Relaxed crystal structures

MgSb2S4 (C2/m), relaxed in r2SCAN:
{"group": "C2/m", "cell": {"a": 12.718, "b": 3.796, "c": 8.199, "beta": 108.9}, "sites": [["Mg", "2a", 0, 0, 0], ["Sb", "4i", 0.2498, 0, 0.7642], ["S", "4i", 0.1383, 0, 0.3118], ["S", "4i", 0.3776, 0, 0.0618]]}

CuMgAsO4 (Cmcm), relaxed in r2SCAN:
{"group": "Cmcm", "cell": {"a": 5.553, "b": 8.728, "c": 6.352}, "sites": [["Mg", "4a", 0, 0, 0], ["As", "4c", 0, 0.3495, 0.25], ["Cu", "4c", 0, 0.6907, 0.25], ["O", "8f", 0, 0.2347, 0.0368], ["O", "8g", 0.2423, 0.4719, 0.25]]}

PbMgCl6 (P-31c), relaxed in r2SCAN:
{"group": "P-31c", "cell": {"a": 6.456, "c": 12.254}, "sites": [["Mg", "2a", 0, 0, 0.25], ["Pb", "2c", "1/3", "2/3", 0.25], ["Cl", "12i", 0.3071, 0.3284, 0.3681]]}

MgPdBr6 (P-31c), relaxed in r2SCAN:
{"group": "P-31c", "cell": {"a": 6.545, "c": 12.409}, "sites": [["Mg", "2a", 0, 0, 0.25], ["Pd", "2c", "1/3", "2/3", 0.25], ["Br", "12i", 0.3225, 0.3524, 0.3678]]}

Mg6PdHf5Br36 (P321), relaxed in HSEsol:
{"group": "P321", "cell": {"a": 11.481, "c": 12.973}, "sites": [["Pd", "1a", 0, 0, 0], ["Hf", "2d", "1/3", "2/3", 0.002], ["Hf", "3f", 0.6669, 0, 0.5], ["Mg", "3e", 0.3261, 0, 0], ["Mg", "3f", 0.3335, 0, 0.5], ["Br", "6g", 0.896, 0.799, 0.1093], ["Br", "6g", 0.2209, 0.4538, 0.1168], ["Br", "6g", 0.5426, 0.1228, 0.1172], ["Br", "6g", 0.1154, 0.879, 0.3836], ["Br", "6g", 0.4481, 0.5459, 0.3839], ["Br", "6g", 0.7821, 0.2116, 0.3827]]}

Mg6PtHf5I36 (P321), relaxed in HSEsol:
{"group": "P321", "cell": {"a": 12.459, "c": 13.711}, "sites": [["Pt", "1a", 0, 0, 0], ["Hf", "2d", "1/3", "2/3", 0.0031], ["Hf", "3f", 0.6671, 0, 0.5], ["Mg", "3e", 0.3276, 0, 0], ["Mg", "3f", 0.3336, 0, 0.5], ["I", "6g", 0.8964, 0.7991, 0.1121], ["I", "6g", 0.2216, 0.454, 0.1215], ["I", "6g", 0.5446, 0.1228, 0.1206], ["I", "6g", 0.1148, 0.8792, 0.3798], ["I", "6g", 0.4467, 0.546, 0.3804], ["I", "6g", 0.7816, 0.2108, 0.3778]]}

Mg6PdTi5Br36 (P321), relaxed in HSEsol:
{"group": "P321", "cell": {"a": 11.297, "c": 12.638}, "sites": [["Pd", "1a", 0, 0, 0], ["Ti", "2d", "1/3", "2/3", 0.0026], ["Ti", "3f", 0.6671, 0, 0.5], ["Mg", "3e", 0.3299, 0, 0], ["Mg", "3f", 0.3337, 0, 0.5], ["Br", "6g", 0.8951, 0.7961, 0.1127], ["Br", "6g", 0.2243, 0.4609, 0.1166], ["Br", "6g", 0.5517, 0.1285, 0.1156], ["Br", "6g", 0.1108, 0.8726, 0.3845], ["Br", "6g", 0.4431, 0.5392, 0.3848], ["Br", "6g", 0.7774, 0.2052, 0.3834]]}

Mg6Pd5HfBr36 (P321), relaxed in HSEsol:
{"group": "P321", "cell": {"a": 11.268, "c": 12.558}, "sites": [["Hf", "1a", 0, 0, 0], ["Pd", "2d", "1/3", "2/3", 0.0005], ["Pd", "3f", 0.6662, 0, 0.5], ["Mg", "3e", 0.3411, 0, 0], ["Mg", "3f", 0.3329, 0, 0.5], ["Br", "6g", 0.8791, 0.7862, 0.1225], ["Br", "6g", 0.2233, 0.4632, 0.115], ["Br", "6g", 0.5669, 0.13, 0.1137], ["Br", "6g", 0.1064, 0.8698, 0.3854], ["Br", "6g", 0.4414, 0.5366, 0.3848], ["Br", "6g", 0.7732, 0.2051, 0.3874]]}

Mg6Pd5HfBr36 (P321), relaxed in r2SCAN:
{"group": "P321", "cell": {"a": 11.394, "c": 12.531}, "sites": [["Hf", "1a", 0, 0, 0], ["Pd", "2d", "1/3", "2/3", 0.0003], ["Pd", "3f", 0.666, 0, 0.5], ["Mg", "3e", 0.341, 0, 0], ["Mg", "3f", 0.3328, 0, 0.5], ["Br", "6g", 0.8798, 0.7865, 0.1231], ["Br", "6g", 0.2221, 0.4617, 0.1169], ["Br", "6g", 0.565, 0.1285, 0.1159], ["Br", "6g", 0.1076, 0.8712, 0.3833], ["Br", "6g", 0.4431, 0.5378, 0.3823], ["Br", "6g", 0.7745, 0.207, 0.386]]}

Mg6Pd5HfBr36 (P321), relaxed in r2SCAN:
{"group": "P321", "cell": {"a": 11.383, "c": 12.763}, "sites": [["Hf", "1a", 0, 0, 0], ["Pd", "2d", "1/3", "2/3", 0], ["Pd", "3f", 0.3337, 0, 0.5], ["Mg", "3e", 0.3403, 0, 0], ["Mg", "3f", 0.6668, 0, 0.5], ["Br", "6g", 0.8813, 0.7859, 0.1204], ["Br", "6g", 0.2228, 0.4617, 0.1145], ["Br", "6g", 0.5649, 0.1283, 0.1138], ["Br", "6g", 0.1283, 0.8917, 0.3857], ["Br", "6g", 0.4618, 0.5574, 0.3851], ["Br", "6g", 0.7937, 0.2252, 0.387]]}

Mg6Pd5HfBr36 (C2), relaxed in r2SCAN:
{"group": "C2", "cell": {"a": 19.708, "b": 11.393, "c": 13.416, "beta": 107.78}, "sites": [["Hf", "2a", 0, -0.0137, 0], ["Pd", "4c", 0.3334, -0.0138, 0.0005], ["Mg", "2a", 0, 0.3267, 0], ["Mg", "4c", 0.1702, 0.8156, -0.001], ["Pd", "2b", 0, 0.334, 0.5], ["Pd", "4c", 0.3332, 0.3338, 0.5], ["Mg", "2b", 0, 0.0008, 0.5], ["Mg", "4c", 0.3333, 0.0009, 0.4999], ["Br", "4c", 0.9183, 0.9741, 0.1214], ["Br", "4c", 0.072, 0.153, 0.1216], ["Br", "4c", 0.0848, 0.8321, 0.1189], ["Br", "4c", 0.2547, 0.9767, 0.1151], ["Br", "4c", 0.9041, 0.6441, 0.1157], ["Br", "4c", 0.9126, 0.3366, 0.1138], ["Br", "4c", 0.0878, 0.4875, 0.1135], ["Br", "4c", 0.2421, 0.6397, 0.113], ["Br", "4c", 0.7407, 0.8323, 0.1131], ["Br", "4c", 0.9212, 0.3401, 0.6144], ["Br", "4c", 0.254, 0.3396, 0.614], ["Br", "4c", 0.588, 0.3398, 0.6141], ["Br", "4c", 0.0721, 0.177, 0.6145], ["Br", "4c", 0.4056, 0.1767, 0.6139], ["Br", "4c", 0.739, 0.177, 0.6146], ["Br", "4c", 0.0777, 0.485, 0.6134], ["Br", "4c", 0.4109, 0.485, 0.6132], ["Br", "4c", 0.7446, 0.485, 0.6134]]}
